Relaxed structures: Fm-3m Pt(100) on Pa-3 PdSb2(100)

5 cells of Pt(100) on 1 of PdSb2(100), with [031] along [010]; the film is strained by +4.4% and +4.4% in the plane and −7.6% along its normal. The learned potential PET-MAD placed the film on the substrate, for up to three pairs of terminations. DFT then relaxed up to 6 Å on each side of the interface, with the rest of the substrate held and the rest of the film rigid, and the same atoms of each slab alone.

The interface (Pd8Pt30Sb16), relaxed in r2SCAN+rVV10:
54
Lattice="6.4948 0 0 0 6.4948 0 0 0 35.84" pbc="T T F"
Sb 5.55 1.539 6.962
Sb 4.185 4.782 6.958
Pd 3.288 0.562 7.924
Pd 6.447 3.813 7.93
Sb 2.402 2.986 8.331
Sb 0.84 6.236 8.331
Sb 5.604 2.385 10.036
Sb 4.138 5.631 10.031
Pd 0.025 0.019 10.877
Pd 3.223 3.265 10.875
Sb 2.426 0.821 11.671
Sb 0.821 4.068 11.671
Sb 5.643 0.759 13.293
Sb 4.024 4.056 13.313
Pd 6.467 3.216 14.055
Pd 3.216 6.474 14.154
Sb 2.4 2.394 14.922
Sb 0.778 5.612 14.925
Sb 5.541 2.203 16.297
Sb 4 5.589 16.744
Pd 3.308 3.145 17.302
Pd 6.407 6.411 17.306
Sb 0.517 3.838 18.134
Sb 2.154 0.894 18.303
Pt 4.255 6.416 19.386
Pt 4.87 3.875 19.64
Pt 6.333 1.587 19.769
Pt 2.317 2.967 19.881
Pt 1.108 5.607 19.919
Pt 4.304 2.135 21.627
Pt 3.125 4.889 21.626
Pt 1.787 0.957 21.741
Pt 0.358 3.57 21.684
Pt 5.613 6.143 21.695
Pt 3.692 0.304 23.533
Pt 6.284 1.611 23.522
Pt 2.391 2.933 23.494
Pt 4.969 4.186 23.511
Pt 1.102 5.485 23.5
Pt 1.741 0.957 25.309
Pt 4.339 2.256 25.309
Pt 0.443 3.555 25.309
Pt 3.041 4.854 25.309
Pt 5.638 6.153 25.309
Pt 3.693 0.308 27.13
Pt 6.29 1.607 27.13
Pt 2.394 2.906 27.13
Pt 4.992 4.205 27.13
Pt 1.095 5.504 27.13
Pt 1.744 0.959 28.9
Pt 4.342 2.258 28.9
Pt 0.445 3.557 28.9
Pt 3.043 4.856 28.9
Pt 5.641 6.155 28.9

The strained slab of Fm-3m Pt(100) alone (Pt30), relaxed in r2SCAN+rVV10:
30
Lattice="6.4948 0 0 0 6.4948 0 0 0 22.4" pbc="T T F"
Pt 3.722 0.299 6.721
Pt 6.32 1.598 6.721
Pt 2.423 2.897 6.721
Pt 5.021 4.196 6.721
Pt 1.124 5.495 6.721
Pt 1.773 0.949 8.493
Pt 4.371 2.248 8.493
Pt 0.474 3.547 8.493
Pt 3.072 4.846 8.493
Pt 5.67 6.145 8.493
Pt 3.721 0.299 10.3
Pt 6.319 1.598 10.3
Pt 2.422 2.897 10.3
Pt 5.02 4.196 10.3
Pt 1.123 5.495 10.3
Pt 1.772 0.948 12.114
Pt 4.37 2.247 12.114
Pt 0.473 3.546 12.114
Pt 3.071 4.845 12.114
Pt 5.669 6.144 12.114
Pt 3.723 0.299 13.935
Pt 6.321 1.598 13.935
Pt 2.424 2.897 13.935
Pt 5.022 4.196 13.935
Pt 1.125 5.495 13.935
Pt 1.775 0.95 15.706
Pt 4.373 2.249 15.706
Pt 0.476 3.549 15.706
Pt 3.074 4.847 15.706
Pt 5.672 6.146 15.706
